Relaxed structures: R-3c AlF3(0001) on R-3 ZnSnF6(01-12)

4 cells of AlF3(0001) on 3 of ZnSnF6(01-12), with [11-20] along [2-1-10]; the film is strained by +4.3% and −0.9% in the plane and −0.9% along its normal. The learned potential PET-MAD placed the film on the substrate, for up to three pairs of terminations. DFT then relaxed up to 6 Å on each side of the interface, with the rest of the substrate held and the rest of the film rigid, and the same atoms of each slab alone.

The interface (36 Al, 198 F, 15 Sn and 15 Zn atoms), relaxed in r2SCAN+rVV10:
264
Lattice="5 0 0 0 16.4543 0 0 0 51.2" pbc="T T F"
F 3.209 4.758 6.731
F 3.209 10.243 6.731
F 3.209 15.728 6.731
F 0.847 0.159 8.04
F 1.49 2.898 7.983
F 0.847 5.644 8.04
F 1.49 8.383 7.983
F 0.847 11.129 8.04
F 1.49 13.868 7.983
Sn 2.477 4.571 8.474
Sn 2.477 10.056 8.474
Sn 2.477 15.54 8.474
Zn 0.012 1.805 8.675
Zn 0.012 7.29 8.675
Zn 0.012 12.774 8.675
F 3.369 0.788 9.069
F 4.037 3.456 9.056
F 3.369 6.272 9.069
F 4.037 8.941 9.056
F 3.369 11.757 9.069
F 4.037 14.426 9.056
F 1.826 4.374 10.348
F 1.826 9.859 10.348
F 1.826 15.344 10.348
F 0.788 1.616 10.49
F 0.788 7.101 10.49
F 0.788 12.585 10.49
F 3.407 2.421 11.729
F 4.126 5.192 11.724
F 3.407 7.906 11.729
F 4.126 10.677 11.724
F 3.407 13.39 11.729
F 4.126 16.162 11.724
Sn 0 1.39 12.28
Zn 2.5 4.132 12.28
Sn 0 6.875 12.28
Zn 2.5 9.617 12.28
Sn 0 12.359 12.28
Zn 2.5 15.102 12.28
F 1.609 0.372 12.821
F 0.87 3.082 12.827
F 1.609 5.856 12.821
F 0.87 8.567 12.827
F 1.609 11.341 12.821
F 0.87 14.052 12.827
F 4.261 1.165 14.102
F 3.239 3.894 14.139
F 4.261 6.649 14.102
F 3.239 9.379 14.139
F 4.261 12.134 14.102
F 3.239 14.864 14.139
F 1.63 1.977 15.415
F 0.891 4.687 15.42
F 1.63 7.462 15.415
F 0.891 10.172 15.42
F 1.63 12.946 15.415
F 0.891 15.657 15.42
Zn 0 0.927 15.962
Sn 2.5 3.669 15.962
Zn 0 6.411 15.962
Sn 2.5 9.154 15.962
Zn 0 11.896 15.962
Sn 2.5 14.638 15.962
F 4.109 2.651 16.503
F 3.37 5.361 16.509
F 4.109 8.136 16.503
F 3.37 10.846 16.509
F 4.109 13.62 16.503
F 3.37 16.331 16.509
F 0.739 0.689 17.821
F 1.761 3.444 17.784
F 0.739 6.173 17.821
F 1.761 8.928 17.784
F 0.739 11.658 17.821
F 1.761 14.413 17.784
F 3.391 1.481 19.102
F 4.13 4.256 19.096
F 3.391 6.966 19.102
F 4.13 9.741 19.096
F 3.391 12.451 19.102
F 4.13 15.226 19.096
Sn 4.996 0.463 19.635
Zn 2.492 3.225 19.609
Zn 2.478 8.68 19.621
Sn 4.999 11.427 19.635
Zn 2.497 14.168 19.636
Sn 4.995 5.941 19.665
F 1.643 4.943 20.137
F 0.883 2.128 20.204
F 0.858 7.635 20.2
F 1.61 10.432 20.162
F 0.863 13.132 20.165
F 1.591 15.889 20.19
F 3.233 2.946 21.439
F 4.312 0.203 21.48
F 4.388 5.609 21.491
F 3.139 8.57 21.466
F 4.325 11.232 21.473
F 3.213 14.059 21.54
F 1.658 12.129 22.723
F 0.957 3.84 22.812
F 1.654 1.086 22.899
F 1.008 9.297 22.865
F 1.762 6.571 23.128
F 0.902 14.744 23.119
Zn 4.991 0.047 23.349
Sn 2.538 2.809 23.261
F 4.33 7.367 23.314
Zn 0.1 10.958 23.339
Sn 2.637 8.32 23.363
Sn 2.578 13.721 23.369
F 4.165 1.823 23.714
Zn 0.099 5.584 23.673
F 3.379 10.101 23.8
F 4.187 12.698 23.783
F 3.541 4.362 23.901
F 3.295 15.465 23.954
F 1.083 11.155 25.101
F 1.343 4.692 25.193
F 0.147 0.254 25.345
F 2.085 2.411 25.257
F 2.632 8.019 25.348
F 2.165 13.32 25.345
F 0.083 8.753 25.407
F 4.458 6.187 25.547
F 4.66 14.281 25.848
Al 4.177 7.701 26.381
Al 1.678 3.668 26.492
Al 1.587 12.02 26.473
Al 4.392 15.778 26.579
F 3.101 11.55 27.234
F 0.573 2.582 27.317
F 3.192 3.368 27.337
F 3.744 0.883 27.369
F 3.07 6.726 27.493
F 0.596 7.429 27.514
F 3.678 9.12 27.493
F 0.561 10.935 27.456
F 3.074 15.017 27.514
F 1.24 4.94 27.633
F 1.22 13.284 27.632
F 0.744 15.825 27.674
Al 4.163 2.277 28.448
Al 1.658 6.449 28.526
Al 4.127 10.514 28.456
Al 1.702 14.679 28.629
F 0.23 1.279 29.506
F 2.684 2.015 29.465
F 4.579 3.682 29.499
F 0.188 9.532 29.544
F 2.666 10.301 29.509
F 4.547 11.953 29.495
F 2.705 5.396 29.581
F 0.209 6.143 29.586
F 2.113 7.839 29.568
F 2.716 13.608 29.591
F 0.201 14.405 29.605
F 2.191 16.033 29.662
Al 1.674 0.997 30.596
Al 4.167 5.098 30.578
Al 1.658 9.22 30.575
Al 4.178 13.31 30.603
F 3.138 0.713 31.628
F 1.196 2.375 31.622
F 3.133 4.041 31.612
F 0.638 4.827 31.628
F 3.696 6.489 31.622
F 0.633 8.155 31.612
F 3.138 8.94 31.628
F 1.196 10.602 31.622
F 3.133 12.268 31.612
F 0.638 13.054 31.628
F 3.696 14.716 31.622
F 0.633 16.382 31.612
Al 1.669 3.749 32.653
Al 4.169 7.862 32.653
Al 1.669 11.976 32.653
Al 4.169 16.09 32.653
F 4.651 1.007 33.68
F 2.697 2.668 33.677
F 0.201 3.456 33.686
F 2.151 5.121 33.68
F 0.197 6.781 33.677
F 2.701 7.569 33.686
F 4.651 9.235 33.68
F 2.697 10.895 33.677
F 0.201 11.683 33.686
F 2.151 13.348 33.68
F 0.197 15.008 33.677
F 2.701 15.796 33.686
Al 4.169 2.376 34.711
Al 1.669 6.49 34.711
Al 4.169 10.603 34.711
Al 1.669 14.717 34.711
F 3.133 1.299 35.733
F 0.638 2.084 35.749
F 3.696 3.746 35.743
F 0.633 5.412 35.733
F 3.138 6.198 35.749
F 1.196 7.86 35.743
F 3.133 9.526 35.733
F 0.638 10.311 35.749
F 3.696 11.973 35.743
F 0.633 13.639 35.733
F 3.138 14.425 35.749
F 1.196 16.087 35.743
Al 1.669 1.007 36.774
Al 4.169 5.12 36.774
Al 1.669 9.234 36.774
Al 4.169 13.347 36.774
F 0.201 0.713 37.807
F 2.151 2.379 37.801
F 0.197 4.039 37.798
F 2.701 4.827 37.807
F 4.651 6.492 37.801
F 2.697 8.152 37.798
F 0.201 8.941 37.807
F 2.151 10.606 37.801
F 0.197 12.266 37.798
F 2.701 13.054 37.807
F 4.651 14.719 37.801
F 2.697 16.38 37.798
Al 1.664 3.762 38.817
Al 4.172 7.887 38.844
Al 1.664 11.989 38.817
Al 4.172 16.114 38.844
F 1.196 5.15 39.83
F 1.196 13.378 39.83
F 3.749 1.047 39.94
F 0.667 2.676 39.874
F 3.115 3.465 39.853
F 3.157 6.806 39.879
F 0.642 7.586 39.868
F 3.749 9.274 39.94
F 0.667 10.903 39.874
F 3.115 11.693 39.853
F 3.157 15.033 39.879
F 0.642 15.813 39.868
Al 4.197 2.522 40.92
Al 1.679 6.497 40.884
Al 4.197 10.749 40.92
Al 1.679 14.724 40.884
F 4.627 3.943 41.823
F 4.627 12.17 41.823
F 2.641 5.408 41.928
F 2.133 7.952 41.863
F 2.641 13.635 41.928
F 2.133 16.179 41.863
F 0.306 6.27 41.984
F 0.306 14.498 41.984
F 0.181 1.456 42.056
F 2.768 2.207 42.056
F 0.181 9.683 42.056
F 2.768 10.434 42.056
Al 1.694 1.084 42.818
Al 1.694 9.311 42.818
Al 4.081 5.456 43.013
Al 4.081 13.683 43.013
F 3.655 6.919 43.724
F 3.655 15.146 43.724
F 4.341 4.387 44.242
F 4.341 12.614 44.242
F 1.656 1.05 44.431
F 1.656 9.278 44.431

The strained slab of R-3c AlF3(0001) alone (36 Al and 108 F atoms), relaxed in r2SCAN+rVV10:
144
Lattice="5 0 0 0 16.4543 0 0 0 33.6" pbc="T T F"
F 1.697 3.681 7.086
F 1.695 11.906 7.086
F 4.109 0.396 7.302
F 4.105 8.621 7.303
F 4.687 6.043 7.83
F 4.688 14.273 7.828
Al 4.27 7.519 8.51
Al 4.271 15.748 8.51
Al 1.642 3.657 8.692
Al 1.64 11.883 8.692
F 0.567 2.541 9.456
F 3.152 3.285 9.458
F 3.029 6.713 9.524
F 0.566 10.766 9.456
F 3.149 11.509 9.459
F 3.032 14.94 9.524
F 1.226 5.016 9.649
F 0.698 7.569 9.601
F 1.224 13.242 9.65
F 0.7 15.795 9.6
F 3.703 0.795 9.705
F 3.704 9.022 9.705
Al 4.14 2.22 10.59
Al 1.667 6.474 10.628
Al 4.14 10.446 10.59
Al 1.668 14.701 10.627
F 2.68 2.067 11.648
F 4.591 3.698 11.568
F 2.706 5.391 11.645
F 0.194 6.159 11.639
F 2.676 10.295 11.644
F 4.592 11.922 11.572
F 2.706 13.615 11.642
F 0.195 14.386 11.638
F 0.228 1.288 11.66
F 2.147 7.82 11.684
F 0.23 9.513 11.658
F 2.146 16.046 11.685
Al 1.678 0.982 12.69
Al 4.173 5.082 12.664
Al 1.679 9.209 12.69
Al 4.173 13.309 12.663
F 3.144 0.703 13.717
F 1.202 2.365 13.711
F 3.139 4.031 13.701
F 0.644 4.817 13.717
F 3.702 6.479 13.711
F 0.639 8.145 13.701
F 3.144 8.93 13.717
F 1.202 10.592 13.711
F 3.139 12.258 13.701
F 0.644 13.044 13.717
F 3.702 14.706 13.711
F 0.639 16.372 13.701
Al 1.675 3.739 14.741
Al 4.175 7.853 14.741
Al 1.675 11.966 14.741
Al 4.175 16.08 14.741
F 4.657 0.997 15.769
F 2.703 2.658 15.765
F 0.207 3.446 15.775
F 2.157 5.111 15.769
F 0.203 6.771 15.765
F 2.707 7.559 15.775
F 4.657 9.225 15.769
F 2.703 10.885 15.765
F 0.207 11.673 15.775
F 2.157 13.338 15.769
F 0.203 14.998 15.765
F 2.707 15.786 15.775
Al 4.175 2.366 16.8
Al 1.675 6.48 16.8
Al 4.175 10.593 16.8
Al 1.675 14.707 16.8
F 3.139 1.289 17.822
F 0.644 2.074 17.838
F 3.702 3.736 17.832
F 0.639 5.402 17.822
F 3.144 6.188 17.838
F 1.202 7.85 17.832
F 3.139 9.516 17.822
F 0.644 10.301 17.838
F 3.702 11.963 17.832
F 0.639 13.63 17.822
F 3.144 14.415 17.838
F 1.202 16.077 17.832
Al 1.675 0.997 18.863
Al 4.175 5.11 18.863
Al 1.675 9.224 18.863
Al 4.175 13.337 18.863
F 0.207 0.703 19.896
F 2.157 2.369 19.89
F 0.203 4.029 19.887
F 2.707 4.817 19.896
F 4.657 6.482 19.89
F 2.703 8.143 19.887
F 0.207 8.93 19.896
F 2.157 10.596 19.89
F 0.203 12.256 19.887
F 2.707 13.044 19.896
F 4.657 14.709 19.89
F 2.703 16.37 19.887
Al 1.67 3.752 20.906
Al 4.178 7.877 20.933
Al 1.67 11.979 20.906
Al 4.178 16.104 20.933
F 3.121 3.455 21.942
F 1.202 5.14 21.919
F 3.121 11.683 21.942
F 1.202 13.368 21.919
F 3.755 1.037 22.029
F 0.673 2.666 21.963
F 3.163 6.796 21.968
F 0.648 7.576 21.957
F 3.755 9.264 22.029
F 0.673 10.893 21.963
F 3.163 15.023 21.968
F 0.648 15.803 21.957
Al 4.203 2.512 23.009
Al 1.685 6.487 22.973
Al 4.203 10.739 23.009
Al 1.685 14.714 22.973
F 4.633 3.933 23.912
F 4.633 12.16 23.912
F 2.648 5.398 24.017
F 2.139 7.942 23.952
F 2.648 13.625 24.017
F 2.139 16.169 23.952
F 0.187 1.446 24.145
F 2.774 2.196 24.145
F 0.312 6.261 24.073
F 0.187 9.673 24.145
F 2.774 10.424 24.145
F 0.312 14.488 24.073
Al 1.7 1.074 24.906
Al 1.7 9.301 24.906
Al 4.087 5.446 25.102
Al 4.087 13.673 25.102
F 3.661 6.909 25.813
F 3.661 15.136 25.813
F 4.347 4.377 26.33
F 4.347 12.604 26.33
F 1.662 1.04 26.52
F 1.662 9.268 26.52

The interface (36 Al, 198 F, 15 Sn and 15 Zn atoms), relaxed in r2SCAN+rVV10:
264
Lattice="5 0 0 0 16.4543 0 0 0 53.76" pbc="T T F"
F 3.209 4.758 7.171
F 3.209 10.243 7.171
F 3.209 15.728 7.171
F 1.49 2.898 8.423
F 1.49 8.383 8.423
F 1.49 13.868 8.423
F 0.847 0.159 8.48
F 0.847 5.644 8.48
F 0.847 11.129 8.48
Sn 2.477 4.571 8.915
Sn 2.477 10.056 8.915
Sn 2.477 15.54 8.915
Zn 0.012 1.805 9.116
Zn 0.012 7.29 9.116
Zn 0.012 12.774 9.116
F 3.369 0.788 9.509
F 4.037 3.456 9.497
F 3.369 6.272 9.509
F 4.037 8.941 9.497
F 3.369 11.757 9.509
F 4.037 14.426 9.497
F 1.826 4.374 10.788
F 1.826 9.859 10.788
F 1.826 15.344 10.788
F 0.788 1.616 10.931
F 0.788 7.101 10.931
F 0.788 12.585 10.931
F 3.407 2.421 12.169
F 4.126 5.192 12.164
F 3.407 7.906 12.169
F 4.126 10.677 12.164
F 3.407 13.39 12.169
F 4.126 16.162 12.164
Sn 0 1.39 12.72
Zn 2.5 4.132 12.72
Sn 0 6.875 12.72
Zn 2.5 9.617 12.72
Sn 0 12.359 12.72
Zn 2.5 15.102 12.72
F 1.609 0.372 13.262
F 0.87 3.082 13.267
F 1.609 5.856 13.262
F 0.87 8.567 13.267
F 1.609 11.341 13.262
F 0.87 14.052 13.267
F 4.261 1.165 14.543
F 4.261 6.649 14.543
F 4.261 12.134 14.543
F 3.239 3.894 14.58
F 3.239 9.379 14.58
F 3.239 14.864 14.58
F 1.63 1.977 15.855
F 0.891 4.687 15.861
F 1.63 7.462 15.855
F 0.891 10.172 15.861
F 1.63 12.946 15.855
F 0.891 15.657 15.861
Zn 0 0.927 16.402
Sn 2.5 3.669 16.402
Zn 0 6.411 16.402
Sn 2.5 9.154 16.402
Zn 0 11.896 16.402
Sn 2.5 14.638 16.402
F 4.109 2.651 16.944
F 3.37 5.361 16.949
F 4.109 8.136 16.944
F 3.37 10.846 16.949
F 4.109 13.62 16.944
F 3.37 16.331 16.949
F 1.761 3.444 18.225
F 1.761 8.928 18.225
F 1.761 14.413 18.225
F 0.739 0.689 18.261
F 0.739 6.173 18.261
F 0.739 11.658 18.261
F 3.391 1.481 19.542
F 4.13 4.256 19.537
F 3.391 6.966 19.542
F 4.13 9.741 19.537
F 3.391 12.451 19.542
F 4.13 15.226 19.537
Sn 0.002 0.458 20.075
Zn 2.502 3.192 20.075
Sn 4.996 5.946 20.071
Zn 2.502 8.702 20.081
Sn 4.997 11.436 20.083
Zn 2.508 14.171 20.122
F 0.868 2.168 20.598
F 1.583 4.91 20.641
F 0.888 7.606 20.647
F 1.612 10.411 20.604
F 0.864 13.12 20.605
F 1.64 15.935 20.569
F 4.236 0.308 21.891
F 4.252 5.718 21.903
F 4.25 11.158 21.89
F 3.233 3.084 21.974
F 3.213 8.35 21.954
F 3.244 13.887 21.968
F 0.977 14.824 22.988
F 1.593 1.165 23.107
F 1.596 12.015 23.131
F 0.89 9.217 23.151
F 1.579 6.501 23.435
F 0.933 3.849 23.481
Zn 0.029 16.366 23.716
Sn 2.539 2.728 23.781
Zn 4.894 5.511 23.76
Sn 2.47 8.243 23.771
Zn 0.009 11.026 23.759
Sn 2.442 13.713 23.799
F 4.096 1.673 24.335
F 3.432 9.849 24.346
F 3.995 12.607 24.34
F 3.427 15.384 24.283
F 3.455 4.36 24.449
F 4.021 7.159 24.387
F 0.979 0.118 25.444
F 1.41 13.663 25.383
F 0.855 10.478 25.473
F 1.84 2.412 25.635
F 1.66 8.15 25.602
Al 1.218 1.123 26.81
Al 1.137 9.442 26.811
F 0.965 4.863 27.276
F 2.763 0.951 27.541
F 0.012 8.318 27.478
F 2.195 12.347 27.5
F 2.651 9.29 27.627
F 3.212 14.92 27.619
F 0.587 2.479 27.727
F 3.09 6.709 27.651
F 0.189 0.09 27.752
F 0.472 10.667 27.886
Al 3.592 7.974 28.632
Al 1.031 3.996 28.688
Al 3.636 16.158 28.658
Al 1.186 12.059 28.782
F 2.23 2.975 29.521
F 4.039 1.201 29.691
F 4.589 3.744 29.652
F 1.579 5.316 29.748
F 4.681 6.997 29.691
F 2.137 7.838 29.729
F 4.1 9.402 29.696
F 4.622 11.947 29.682
F 1.531 13.553 29.674
F 2.132 16.037 29.704
F 2.168 11.049 29.808
F 4.647 15.226 29.799
Al 3.622 2.602 30.697
Al 1.133 6.741 30.732
Al 1.143 14.942 30.737
Al 3.673 10.792 30.75
F 2.555 1.58 31.706
F 0.102 2.325 31.721
F 3.183 4.001 31.731
F 0.159 10.563 31.738
F 0.102 5.663 31.762
F 2.607 6.437 31.758
F 0.665 8.113 31.782
F 2.658 9.743 31.815
F 3.214 12.203 31.772
F 0.133 13.886 31.801
F 2.622 14.656 31.75
F 0.701 16.331 31.787
Al 1.143 1.271 32.799
Al 3.643 5.384 32.799
Al 1.143 9.498 32.799
Al 3.643 13.612 32.799
F 2.179 0.193 33.822
F 4.673 0.979 33.837
F 1.616 2.641 33.832
F 4.679 4.307 33.822
F 2.174 5.092 33.837
F 4.116 6.754 33.832
F 2.179 8.421 33.822
F 4.673 9.206 33.837
F 1.616 10.868 33.832
F 4.679 12.534 33.822
F 2.174 13.319 33.837
F 4.116 14.982 33.832
Al 1.143 4.015 34.862
Al 3.643 8.128 34.862
Al 1.143 12.242 34.862
Al 3.643 16.355 34.862
F 3.161 1.273 35.89
F 0.115 2.934 35.886
F 2.611 3.721 35.896
F 0.661 5.387 35.89
F 2.615 7.047 35.886
F 0.111 7.835 35.896
F 3.161 9.5 35.89
F 0.115 11.161 35.886
F 2.611 11.949 35.896
F 0.661 13.614 35.89
F 2.615 15.274 35.886
F 0.111 16.062 35.896
Al 3.643 2.642 36.92
Al 1.143 6.756 36.92
Al 3.643 10.869 36.92
Al 1.143 14.983 36.92
F 4.679 1.565 37.943
F 2.179 5.678 37.943
F 4.679 9.792 37.943
F 2.179 13.905 37.943
F 2.174 2.35 37.958
F 4.116 4.012 37.953
F 4.673 6.463 37.958
F 1.616 8.126 37.953
F 2.174 10.577 37.958
F 4.116 12.239 37.953
F 4.673 14.691 37.958
F 1.616 16.353 37.953
Al 1.143 1.272 38.983
Al 3.643 5.386 38.983
Al 1.143 9.499 38.983
Al 3.643 13.613 38.983
F 0.684 2.68 39.968
F 2.638 4.296 40.002
F 0.139 5.115 39.962
F 3.206 6.799 40.039
F 0.684 10.907 39.968
F 2.638 12.523 40.002
F 0.139 13.342 39.962
F 3.206 15.026 40.039
F 0.12 0.22 40.074
F 2.582 0.968 40.062
F 0.12 8.447 40.074
F 2.582 9.195 40.062
Al 1.156 4.053 41.012
Al 1.156 12.28 41.012
Al 3.647 8.189 41.102
Al 3.647 16.416 41.102
F 2.141 2.948 42.039
F 4.671 3.765 41.964
F 1.572 5.468 42.017
F 2.141 11.175 42.039
F 4.671 11.993 41.964
F 1.572 13.695 42.017
F 4.074 1.37 42.143
F 4.074 9.597 42.143
F 4.61 7.055 42.168
F 4.61 15.282 42.168
F 2.249 7.856 42.25
F 2.249 16.083 42.25
Al 3.619 2.903 43.114
Al 1.085 6.797 43.09
Al 3.619 11.13 43.114
Al 1.085 15.024 43.09
F 3.18 4.25 43.998
F 3.18 12.477 43.998
F 0.622 0.105 44.059
F 0.622 8.333 44.059
F 2.708 1.718 44.247
F 0.101 2.594 44.211
F 2.708 9.945 44.247
F 0.101 10.822 44.211
F 1.268 6.003 44.538
F 1.268 14.23 44.538
Al 1.157 1.478 44.933
Al 1.157 9.706 44.933
F 1.187 1.331 46.551
F 1.187 9.558 46.551

The strained slab of R-3c AlF3(0001) alone (36 Al and 108 F atoms), relaxed in r2SCAN+rVV10:
144
Lattice="5 0 0 0 16.4543 0 0 0 34.56" pbc="T T F"
F 1.13 1.127 6.64
F 1.119 9.349 6.638
Al 1.19 1.084 8.256
Al 1.182 9.304 8.253
F 0.86 5.014 8.809
F 0.888 13.224 8.795
F 2.74 0.851 8.936
F 2.733 9.074 8.937
F 0.133 0.009 9.035
F 0.756 2.554 9.029
F 0.127 8.226 9.031
F 0.747 10.766 9.039
F 3.155 6.551 9.167
F 3.16 14.788 9.165
Al 1.077 4.036 10.104
Al 3.624 7.869 10.073
Al 1.08 12.255 10.101
Al 3.628 16.103 10.073
F 2.258 2.975 10.929
F 2.263 11.187 10.916
F 4.075 1.193 11.041
F 4.64 3.684 11.039
F 4.069 9.412 11.048
F 4.637 11.915 11.033
F 2.136 7.831 11.141
F 2.14 16.051 11.137
F 1.627 5.302 11.225
F 4.694 6.978 11.192
F 1.622 13.529 11.221
F 4.693 15.205 11.191
Al 3.64 2.59 12.083
Al 3.64 10.817 12.082
Al 1.162 6.727 12.176
Al 1.162 14.955 12.174
F 2.567 1.585 13.104
F 0.103 2.313 13.122
F 3.203 3.998 13.127
F 2.575 9.808 13.111
F 0.104 10.541 13.118
F 3.208 12.224 13.129
F 0.138 5.661 13.217
F 2.639 6.472 13.191
F 0.685 8.109 13.203
F 0.138 13.89 13.217
F 2.636 14.699 13.194
F 0.685 16.335 13.206
Al 1.145 1.276 14.198
Al 3.646 5.39 14.198
Al 1.145 9.504 14.198
Al 3.646 13.617 14.198
F 2.181 0.199 15.221
F 4.676 0.984 15.236
F 1.618 2.646 15.231
F 4.681 4.312 15.221
F 2.176 5.098 15.236
F 4.118 6.76 15.231
F 2.181 8.426 15.221
F 4.676 9.211 15.236
F 1.618 10.874 15.231
F 4.681 12.54 15.221
F 2.176 13.325 15.236
F 4.118 14.987 15.231
Al 1.145 4.02 16.261
Al 3.645 8.134 16.261
Al 1.145 12.247 16.261
Al 3.645 16.361 16.261
F 3.163 1.279 17.289
F 0.117 2.939 17.285
F 2.613 3.727 17.295
F 0.663 5.392 17.289
F 2.617 7.053 17.285
F 0.113 7.84 17.295
F 3.163 9.506 17.289
F 0.117 11.166 17.285
F 2.613 11.954 17.295
F 0.663 13.619 17.289
F 2.617 15.28 17.285
F 0.113 16.068 17.295
Al 3.646 2.648 18.319
Al 1.145 6.761 18.319
Al 3.646 10.875 18.319
Al 1.145 14.988 18.319
F 4.681 1.57 19.342
F 2.181 5.684 19.342
F 4.681 9.797 19.342
F 2.181 13.911 19.342
F 2.176 2.356 19.357
F 4.118 4.018 19.352
F 4.676 6.469 19.357
F 1.618 8.131 19.352
F 2.176 10.583 19.357
F 4.118 12.245 19.352
F 4.676 14.696 19.357
F 1.618 16.358 19.352
Al 1.145 1.278 20.382
Al 3.645 5.391 20.382
Al 1.145 9.505 20.382
Al 3.645 13.618 20.382
F 0.686 2.685 21.367
F 2.64 4.302 21.402
F 0.141 5.12 21.361
F 3.208 6.804 21.438
F 0.686 10.912 21.367
F 2.64 12.529 21.402
F 0.141 13.347 21.361
F 3.208 15.031 21.438
F 0.122 0.226 21.474
F 2.584 0.973 21.461
F 0.122 8.453 21.474
F 2.584 9.2 21.461
Al 1.159 4.058 22.412
Al 1.159 12.285 22.412
Al 3.649 8.194 22.501
Al 3.649 16.421 22.501
F 2.143 2.953 23.438
F 4.673 3.771 23.363
F 1.574 5.473 23.416
F 2.143 11.18 23.438
F 4.673 11.998 23.363
F 1.574 13.7 23.416
F 4.077 1.375 23.542
F 4.077 9.602 23.542
F 4.612 7.06 23.567
F 2.251 7.862 23.65
F 4.612 15.287 23.567
F 2.251 16.089 23.65
Al 3.622 2.908 24.513
Al 1.087 6.803 24.49
Al 3.622 11.135 24.513
Al 1.087 15.03 24.49
F 3.182 4.256 25.397
F 3.182 12.483 25.397
F 0.624 0.111 25.459
F 0.624 8.338 25.459
F 2.711 1.723 25.646
F 0.103 2.6 25.61
F 2.711 9.95 25.646
F 0.103 10.827 25.61
F 1.271 6.008 25.937
F 1.271 14.236 25.937
Al 1.16 1.484 26.332
Al 1.16 9.711 26.332
F 1.189 1.336 27.95
F 1.189 9.563 27.95
